Relaxed crystal structures

Li2InSb (Fm-3m), relaxed in HSE06:
{"group": "Fm-3m", "cell": {"a": 6.964}, "sites": [["Li", "8c", 0.25, 0.25, 0.25], ["In", "4a", 0, 0, 0], ["Sb", "4b", 0.5, 0.5, 0.5]]}

Li2SnSb (Fm-3m), relaxed in r2SCAN:
{"group": "Fm-3m", "cell": {"a": 6.934}, "sites": [["Li", "8c", 0.25, 0.25, 0.25], ["Sn", "4a", 0, 0, 0], ["Sb", "4b", 0.5, 0.5, 0.5]]}

Li2BiSb (Fm-3m), relaxed in r2SCAN:
{"group": "Fm-3m", "cell": {"a": 7.088}, "sites": [["Li", "8c", 0.25, 0.25, 0.25], ["Bi", "4a", 0, 0, 0], ["Sb", "4b", 0.5, 0.5, 0.5]]}

Na2BiSb (Fm-3m), relaxed in r2SCAN:
{"group": "Fm-3m", "cell": {"a": 7.545}, "sites": [["Na", "8c", 0.25, 0.25, 0.25], ["Bi", "4a", 0, 0, 0], ["Sb", "4b", 0.5, 0.5, 0.5]]}

Li2InSb (Fm-3m), relaxed in r2SCAN:
{"group": "Fm-3m", "cell": {"a": 6.954}, "sites": [["Li", "8c", 0.25, 0.25, 0.25], ["In", "4a", 0, 0, 0], ["Sb", "4b", 0.5, 0.5, 0.5]]}

Pd2InSb (Fm-3m), relaxed in HSE06:
{"group": "Fm-3m", "cell": {"a": 6.65}, "sites": [["Pd", "8c", 0.25, 0.25, 0.25], ["In", "4a", 0, 0, 0], ["Sb", "4b", 0.5, 0.5, 0.5]]}

Pd2InSb (Fm-3m), relaxed in r2SCAN:
{"group": "Fm-3m", "cell": {"a": 6.661}, "sites": [["Pd", "8c", 0.25, 0.25, 0.25], ["In", "4a", 0, 0, 0], ["Sb", "4b", 0.5, 0.5, 0.5]]}

LiPt2Sb (Fm-3m), relaxed in r2SCAN:
{"group": "Fm-3m", "cell": {"a": 6.336}, "sites": [["Pt", "8c", 0.25, 0.25, 0.25], ["Li", "4a", 0, 0, 0], ["Sb", "4b", 0.5, 0.5, 0.5]]}
